Crystal record: LiLuSeTe (P3m1)

LiLuSeTe was modelled from LiScSeTe (P3m1; itself a constructed crystal) by replacing Sc by Lu.

VASP relaxed the cell in r2SCAN, with PBE PAW potentials (Li_sv, Se, Te, Lu), a 520 eV cutoff, Gaussian smearing of 0.02 eV. That geometry also served for the hybrid HSE06 (VASP).

Computing times, on virtual CPUs of a shared Intel Xeon server
Method | k-points | One run
r2SCAN (VASP) | 9×9×5 | 2.7 min on 1 CPU
MVS (VASP) | 9×9×5 | 2.2 min on 1 CPU
r2SCAN+rVV10 (VASP) | 9×9×5 | 4.6 min on 1 CPU
HSE06 (VASP) | 5×5×3 | 4.2 min on 4 CPUs
DD-PBE0 (VASP) | 5×5×3 | 3.2 min on 4 CPUs
One run is the wall time to compute the 4-atom cell from scratch, at fixed geometry with those k-points, plus any analysis of its bands, orbitals and charges, which differs between methods. One run of DD-PBE0 (VASP) leaves out the run for its permittivity.

Spin-orbit coupling is left out of the properties listed below, though the crystal holds Te. For the thermal conductivity, force constants were fitted to randomly displaced supercells, with k-meshes of their own, for the phonons' Boltzmann equation with three-phonon, four-phonon and isotope scattering. The crystal is perfect, ordered and at its 0 K volume, and conduction and scattering by electrons are left out. With r2SCAN or PBEsol, half of about 90 measured crystals came within a fifth and nine in ten within a factor of 2, not counting the softest and most anharmonic, for which no value is given. Where no program gave Born charges under r2SCAN, PBEsol's were used, which in eleven tests changed a value by up to 4%. A random alloy can conduct several times less than an ordered one, and tens of times less if its masses differ widely. A learned potential lacks long-range dipole forces, and is typically 10 to 25% from DFT.

Band gap (eV): r2SCAN gives 2.08, HSE06 gives 2.49
Formation energy (eV/atom): r2SCAN gives −1.672
Volume per atom (Å³): r2SCAN gives 27.31
Mean lattice thermal conductivity at 300 K (W/(m K)): r2SCAN gives 5.95

In r2SCAN the gap is indirect; the valence edge is mainly Te p and Se p; the conduction edge is mainly Lu d. The machine-learned potential PET-MAD-S 1.6 disagrees on the mean lattice thermal conductivity at 300 K, giving 7.57 W/(m K).

At 0 K, PBEsol in the program VASP finds no imaginary vibration at the zone centre.

The crystal is trigonal (P3m1). Its primitive cell in JSON:
{"lattice_angstrom": [[4.2048, 0.0, 0.0], [-2.1024, 3.6414, 0.0], [0.0, 0.0, 7.135]], "species": ["Li", "Lu", "Se", "Te"], "fractional": [[0.0, 0.0, 0.0028], [0.3333, 0.6667, 0.4605], [0.0, 0.0, 0.6521], [0.6667, 0.3333, 0.1953]]}